Relaxed structures from a DFT study of RuOF adsorbed on Ru(0001) precovered with 7.9 O per nm²

They can include metastable forms and reference structures, such as a clean host or a free molecule. Learned potentials proposed many of the starting structures, and made any amorphous part.

A slab (FO9Ru65), relaxed in rev-vdW-DF2 with the first 32 atoms held:
75
Lattice="10.8425 0 0 -5.4212 9.3898 0 0 0 22.5" pbc="T T F"
Ru 0 1.565 6
Ru 2.711 1.565 6
Ru 5.421 1.565 6
Ru 8.132 1.565 6
Ru -1.355 3.912 6
Ru 1.355 3.912 6
Ru 4.066 3.912 6
Ru 6.777 3.912 6
Ru -2.711 6.26 6
Ru 0 6.26 6
Ru 2.711 6.26 6
Ru 5.421 6.26 6
Ru -4.066 8.607 6
Ru -1.355 8.607 6
Ru 1.355 8.607 6
Ru 4.066 8.607 6
Ru 1.355 0.783 8.138
Ru 4.066 0.783 8.138
Ru 6.777 0.783 8.138
Ru 9.487 0.783 8.138
Ru 0 3.13 8.138
Ru 2.711 3.13 8.138
Ru 5.421 3.13 8.138
Ru 8.132 3.13 8.138
Ru -1.355 5.477 8.138
Ru 1.355 5.477 8.138
Ru 4.066 5.477 8.138
Ru 6.777 5.477 8.138
Ru -2.711 7.825 8.138
Ru 0 7.825 8.138
Ru 2.711 7.825 8.138
Ru 5.421 7.825 8.138
Ru 2.691 6.262 10.242
Ru 2.714 1.563 10.256
Ru 5.413 1.556 10.277
Ru 8.13 1.573 10.254
Ru -1.368 3.914 10.26
Ru 1.365 3.919 10.259
Ru 4.055 3.907 10.279
Ru 6.79 3.903 10.28
Ru -2.69 6.277 10.269
Ru 0.004 6.255 10.257
Ru 5.42 6.264 10.286
Ru -4.076 8.594 10.259
Ru -1.348 8.611 10.261
Ru 1.348 8.602 10.298
Ru 4.081 8.592 10.254
Ru -0.01 1.567 10.362
Ru 1.329 0.777 12.446
Ru 4.115 0.785 12.424
Ru 6.719 0.768 12.363
Ru 9.476 0.766 12.425
Ru 2.716 3.143 12.397
Ru 5.418 3.117 12.372
Ru 8.124 3.162 12.408
Ru -1.42 5.454 12.44
Ru 1.425 5.493 12.437
Ru 4.035 5.453 12.376
Ru 6.814 5.455 12.384
Ru -2.745 7.791 12.437
Ru 0.045 7.841 12.419
Ru 2.696 7.77 12.36
Ru 5.431 7.803 12.433
Ru -0.01 3.112 12.461
O 8.022 1.546 13.602
O 2.76 1.594 13.63
O 0.021 6.271 13.62
O 3.984 8.534 13.635
O -1.313 8.591 13.643
O -1.398 3.893 13.704
O 1.407 3.918 13.666
O -4.086 8.582 13.694
O 5.378 3.342 14.346
Ru 5.421 5.137 14.347
F 5.448 6.4 15.694

A slab (FO9Ru65), relaxed in rev-vdW-DF2 with the first 32 atoms held:
75
Lattice="10.8425 0 0 -5.4212 9.3898 0 0 0 22.5" pbc="T T F"
Ru 0 1.565 6
Ru 2.711 1.565 6
Ru 5.421 1.565 6
Ru 8.132 1.565 6
Ru -1.355 3.912 6
Ru 1.355 3.912 6
Ru 4.066 3.912 6
Ru 6.777 3.912 6
Ru -2.711 6.26 6
Ru 0 6.26 6
Ru 2.711 6.26 6
Ru 5.421 6.26 6
Ru -4.066 8.607 6
Ru -1.355 8.607 6
Ru 1.355 8.607 6
Ru 4.066 8.607 6
Ru 1.355 0.783 8.138
Ru 4.066 0.783 8.138
Ru 6.777 0.783 8.138
Ru 9.487 0.783 8.138
Ru 0 3.13 8.138
Ru 2.711 3.13 8.138
Ru 5.421 3.13 8.138
Ru 8.132 3.13 8.138
Ru -1.355 5.477 8.138
Ru 1.355 5.477 8.138
Ru 4.066 5.477 8.138
Ru 6.777 5.477 8.138
Ru -2.711 7.825 8.138
Ru 0 7.825 8.138
Ru 2.711 7.825 8.138
Ru 5.421 7.825 8.138
Ru -1.364 8.602 10.236
Ru 4.093 8.609 10.243
Ru -0.01 1.596 10.276
Ru 2.708 1.59 10.286
Ru 5.417 1.571 10.277
Ru 8.131 1.58 10.275
Ru -1.354 3.899 10.254
Ru 1.356 3.905 10.257
Ru 4.062 3.9 10.258
Ru 6.783 3.901 10.259
Ru -2.72 6.276 10.306
Ru -0.006 6.284 10.292
Ru 2.721 6.273 10.307
Ru 5.416 6.272 10.264
Ru -4.07 8.59 10.265
Ru 1.353 8.583 10.283
Ru 4.068 0.831 12.342
Ru 9.478 0.834 12.337
Ru 1.35 0.842 12.353
Ru 6.777 0.803 12.393
Ru -0.007 3.09 12.435
Ru 2.717 3.08 12.425
Ru 5.41 3.07 12.42
Ru 8.154 3.089 12.412
Ru -1.383 5.508 12.374
Ru 1.364 5.542 12.378
Ru 4.075 5.494 12.445
Ru 6.777 5.513 12.434
Ru -2.669 7.803 12.426
Ru 2.707 7.774 12.439
Ru -0.015 7.744 12.451
Ru 5.42 7.816 12.467
O 6.799 3.849 13.618
O 4.054 3.859 13.648
O -1.354 3.972 13.63
O 1.359 3.97 13.602
O -4.018 8.721 13.601
O -1.33 8.707 13.623
O 4.029 8.738 13.616
O 5.428 6.252 13.712
O 6.774 0.515 14.331
Ru 1.35 8.106 14.435
F 1.358 6.809 15.747

A slab (FO9Ru65), relaxed in rev-vdW-DF2 with the first 32 atoms held:
75
Lattice="10.8425 0 0 -5.4212 9.3898 0 0 0 22.5" pbc="T T F"
Ru 0 1.565 6
Ru 2.711 1.565 6
Ru 5.421 1.565 6
Ru 8.132 1.565 6
Ru -1.355 3.912 6
Ru 1.355 3.912 6
Ru 4.066 3.912 6
Ru 6.777 3.912 6
Ru -2.711 6.26 6
Ru 0 6.26 6
Ru 2.711 6.26 6
Ru 5.421 6.26 6
Ru -4.066 8.607 6
Ru -1.355 8.607 6
Ru 1.355 8.607 6
Ru 4.066 8.607 6
Ru 1.355 0.783 8.138
Ru 4.066 0.783 8.138
Ru 6.777 0.783 8.138
Ru 9.487 0.783 8.138
Ru 0 3.13 8.138
Ru 2.711 3.13 8.138
Ru 5.421 3.13 8.138
Ru 8.132 3.13 8.138
Ru -1.355 5.477 8.138
Ru 1.355 5.477 8.138
Ru 4.066 5.477 8.138
Ru 6.777 5.477 8.138
Ru -2.711 7.825 8.138
Ru 0 7.825 8.138
Ru 2.711 7.825 8.138
Ru 5.421 7.825 8.138
Ru 8.119 1.567 10.248
Ru -1.357 3.903 10.25
Ru -2.713 6.277 10.239
Ru 0.008 1.577 10.307
Ru 2.715 1.58 10.272
Ru 5.436 1.56 10.282
Ru 1.371 3.903 10.251
Ru 4.051 3.913 10.272
Ru 6.789 3.911 10.312
Ru 2.715 6.232 10.281
Ru -0.002 6.261 10.288
Ru 5.406 6.271 10.251
Ru -4.074 8.611 10.255
Ru -1.359 8.615 10.289
Ru 1.347 8.619 10.264
Ru 4.087 8.619 10.27
Ru 2.777 7.789 12.34
Ru 4.129 0.747 12.379
Ru 1.325 0.775 12.422
Ru 6.727 0.795 12.433
Ru 9.538 0.772 12.378
Ru 0.04 3.141 12.411
Ru 5.485 3.106 12.374
Ru 8.093 3.103 12.419
Ru -1.396 5.488 12.369
Ru 4.084 5.515 12.411
Ru 6.793 5.467 12.442
Ru -2.668 7.81 12.435
Ru -0.023 7.816 12.394
Ru 5.382 7.872 12.439
Ru 2.702 3.159 12.465
Ru 1.354 5.568 12.478
O 2.787 1.495 13.602
O 8.163 1.48 13.647
O -1.365 3.893 13.607
O 4.182 3.897 13.609
O 1.337 3.978 13.683
O -2.664 6.256 13.686
O 5.395 6.292 13.655
O -4.07 8.635 13.656
O 0.622 6.827 14.02
Ru 1.644 8.408 14.295
F 2.367 8.823 15.963

A slab (FO9Ru65), relaxed in rev-vdW-DF2 with the first 32 atoms held:
75
Lattice="10.8425 0 0 -5.4212 9.3898 0 0 0 22.5" pbc="T T F"
Ru 0 1.565 6
Ru 2.711 1.565 6
Ru 5.421 1.565 6
Ru 8.132 1.565 6
Ru -1.355 3.912 6
Ru 1.355 3.912 6
Ru 4.066 3.912 6
Ru 6.777 3.912 6
Ru -2.711 6.26 6
Ru 0 6.26 6
Ru 2.711 6.26 6
Ru 5.421 6.26 6
Ru -4.066 8.607 6
Ru -1.355 8.607 6
Ru 1.355 8.607 6
Ru 4.066 8.607 6
Ru 1.355 0.783 8.138
Ru 4.066 0.783 8.138
Ru 6.777 0.783 8.138
Ru 9.487 0.783 8.138
Ru 0 3.13 8.138
Ru 2.711 3.13 8.138
Ru 5.421 3.13 8.138
Ru 8.132 3.13 8.138
Ru -1.355 5.477 8.138
Ru 1.355 5.477 8.138
Ru 4.066 5.477 8.138
Ru 6.777 5.477 8.138
Ru -2.711 7.825 8.138
Ru 0 7.825 8.138
Ru 2.711 7.825 8.138
Ru 5.421 7.825 8.138
Ru 2.703 1.558 10.24
Ru 4.058 8.603 10.244
Ru 5.417 1.549 10.273
Ru 0.009 1.554 10.257
Ru 8.152 1.566 10.255
Ru -1.366 3.932 10.257
Ru 1.341 3.926 10.311
Ru 4.067 3.909 10.286
Ru 6.773 3.923 10.274
Ru 2.711 6.245 10.258
Ru -2.698 6.254 10.265
Ru -0.005 6.253 10.267
Ru 5.415 6.253 10.254
Ru -4.074 8.62 10.31
Ru -1.362 8.632 10.285
Ru 1.359 8.611 10.28
Ru 8.113 3.121 12.35
Ru 4.041 0.705 12.449
Ru 9.443 0.748 12.401
Ru 1.414 0.754 12.418
Ru 6.851 0.755 12.368
Ru 5.466 3.147 12.388
Ru -0.023 3.153 12.409
Ru 2.709 3.169 12.364
Ru 1.376 5.445 12.429
Ru 4.059 5.406 12.432
Ru 6.748 5.473 12.391
Ru -2.737 7.858 12.37
Ru 0.005 7.886 12.374
Ru 2.703 7.857 12.44
Ru -1.358 5.476 12.472
Ru 5.426 7.85 12.452
O 0.01 1.552 13.59
O 2.71 6.218 13.649
O 5.42 6.196 13.649
O -2.757 6.345 13.621
O 0.04 6.353 13.62
O 2.742 1.672 13.65
O -1.443 3.838 13.665
O 4.04 8.632 13.698
O 5.506 2.892 14.338
Ru 5.591 1.09 14.357
F 0.286 9.166 15.655

A slab (FO9Ru65), relaxed in rev-vdW-DF2 with the first 32 atoms held:
75
Lattice="10.8425 0 0 -5.4212 9.3898 0 0 0 22.5" pbc="T T F"
Ru 0 1.565 6
Ru 2.711 1.565 6
Ru 5.421 1.565 6
Ru 8.132 1.565 6
Ru -1.355 3.912 6
Ru 1.355 3.912 6
Ru 4.066 3.912 6
Ru 6.777 3.912 6
Ru -2.711 6.26 6
Ru 0 6.26 6
Ru 2.711 6.26 6
Ru 5.421 6.26 6
Ru -4.066 8.607 6
Ru -1.355 8.607 6
Ru 1.355 8.607 6
Ru 4.066 8.607 6
Ru 1.355 0.783 8.138
Ru 4.066 0.783 8.138
Ru 6.777 0.783 8.138
Ru 9.487 0.783 8.138
Ru 0 3.13 8.138
Ru 2.711 3.13 8.138
Ru 5.421 3.13 8.138
Ru 8.132 3.13 8.138
Ru -1.355 5.477 8.138
Ru 1.355 5.477 8.138
Ru 4.066 5.477 8.138
Ru 6.777 5.477 8.138
Ru -2.711 7.825 8.138
Ru 0 7.825 8.138
Ru 2.711 7.825 8.138
Ru 5.421 7.825 8.138
Ru -1.373 3.912 10.243
Ru -2.689 6.26 10.233
Ru 2.697 6.258 10.225
Ru -0.005 1.557 10.255
Ru 2.713 1.562 10.251
Ru 5.423 1.564 10.32
Ru 8.124 1.562 10.259
Ru 1.35 3.911 10.307
Ru 4.056 3.915 10.266
Ru 6.784 3.909 10.27
Ru 5.422 6.249 10.275
Ru 0.001 6.263 10.267
Ru -4.083 8.615 10.294
Ru -1.352 8.618 10.257
Ru 1.34 8.617 10.268
Ru 4.066 8.594 10.327
Ru 6.891 5.458 12.34
Ru -2.725 7.82 12.343
Ru 9.506 0.735 12.437
Ru 1.32 0.778 12.405
Ru 4.08 0.797 12.427
Ru 6.758 0.792 12.418
Ru 2.715 3.164 12.364
Ru 5.42 3.178 12.363
Ru 8.094 3.162 12.424
Ru -1.391 5.447 12.397
Ru 1.393 5.431 12.416
Ru 3.972 5.418 12.369
Ru 2.714 7.827 12.435
Ru 0.004 3.141 12.453
Ru 5.456 7.84 12.464
Ru -0.03 7.851 12.476
O 8.088 1.585 13.632
O 2.725 1.657 13.611
O -0.021 6.202 13.615
O 0.01 1.52 13.679
O -1.407 3.934 13.679
O 2.743 6.233 13.695
O -1.489 8.6 13.668
O 1.373 8.651 13.677
Ru 5.568 5.741 14.23
O 5.529 7.556 14.413
F 5.485 3.75 14.565
